Relaxed surfaces of RhGaSc2 (P4/mmm)

Miller indices refer to the conventional cell with roughly a = 3.3 Å, c = 6.6 Å. A slab's termination, or an adsorbate's site, needn't be the most stable one. Unless it was free, the lattice is the bulk crystal's, which may come from another functional.

A (001) slab (2 Ga, 2 Rh and 4 Sc atoms), relaxed in RPBE with the first 5 atoms held:
8
Lattice="3.3286 0 0 0 3.3286 0 0 0 26.5027" pbc="T T F"
Sc 1.664 1.664 6.285
Rh 0 0 7.68
Sc 1.664 1.664 9.366
Ga 0 0 11.123
Sc 1.664 1.664 12.88
Rh 0 0 14.427
Sc 1.664 1.664 16.072
Ga 0 0 17.705

A (001) slab with N added as an adsorbate (8 Ga, 1 N, 8 Rh and 16 Sc atoms), relaxed in RPBE with the first 20 atoms held:
33
Lattice="6.6572 0 0 0 6.6572 0 0 0 26.5027" pbc="T T F"
Ga 0 0 6.278
Ga 3.329 0 6.278
Ga 0 3.329 6.278
Ga 3.329 3.329 6.278
Sc 1.664 1.664 7.914
Sc 4.993 1.664 7.914
Sc 1.664 4.993 7.914
Sc 4.993 4.993 7.914
Rh 0 0 9.54
Rh 3.329 0 9.54
Rh 0 3.329 9.54
Rh 3.329 3.329 9.54
Sc 1.664 1.664 11.123
Sc 4.993 1.664 11.123
Sc 1.664 4.993 11.123
Sc 4.993 4.993 11.123
Ga 0 0 12.88
Ga 3.329 0 12.88
Ga 0 3.329 12.88
Ga 3.329 3.329 12.88
Sc 1.684 1.684 14.634
Sc 4.973 1.684 14.634
Sc 1.684 4.973 14.634
Sc 4.973 4.973 14.634
Rh 0 0 15.914
Rh 3.329 0 16.341
Rh 0 3.329 16.341
Rh 3.329 3.329 16.318
Sc 1.561 1.561 17.776
Sc 5.096 1.561 17.776
Sc 1.561 5.096 17.776
Sc 5.096 5.096 17.776
N 0 0 18.115

A (001) slab (8 Ga, 8 Rh and 16 Sc atoms), relaxed in RPBE with the first 20 atoms held:
32
Lattice="6.6572 0 0 0 6.6572 0 0 0 26.5027" pbc="T T F"
Ga 0 0 6.278
Ga 3.329 0 6.278
Ga 0 3.329 6.278
Ga 3.329 3.329 6.278
Sc 1.664 1.664 7.914
Sc 4.993 1.664 7.914
Sc 1.664 4.993 7.914
Sc 4.993 4.993 7.914
Rh 0 0 9.54
Rh 3.329 0 9.54
Rh 0 3.329 9.54
Rh 3.329 3.329 9.54
Sc 1.664 1.664 11.123
Sc 4.993 1.664 11.123
Sc 1.664 4.993 11.123
Sc 4.993 4.993 11.123
Ga 0 0 12.88
Ga 3.329 0 12.88
Ga 0 3.329 12.88
Ga 3.329 3.329 12.88
Sc 1.664 1.664 14.646
Sc 4.993 1.664 14.646
Sc 1.664 4.993 14.646
Sc 4.993 4.993 14.646
Rh 0 0 16.326
Rh 3.329 0 16.331
Rh 0 3.329 16.331
Rh 3.329 3.329 16.334
Sc 1.664 1.664 17.73
Sc 4.993 1.664 17.73
Sc 1.664 4.993 17.73
Sc 4.993 4.993 17.73
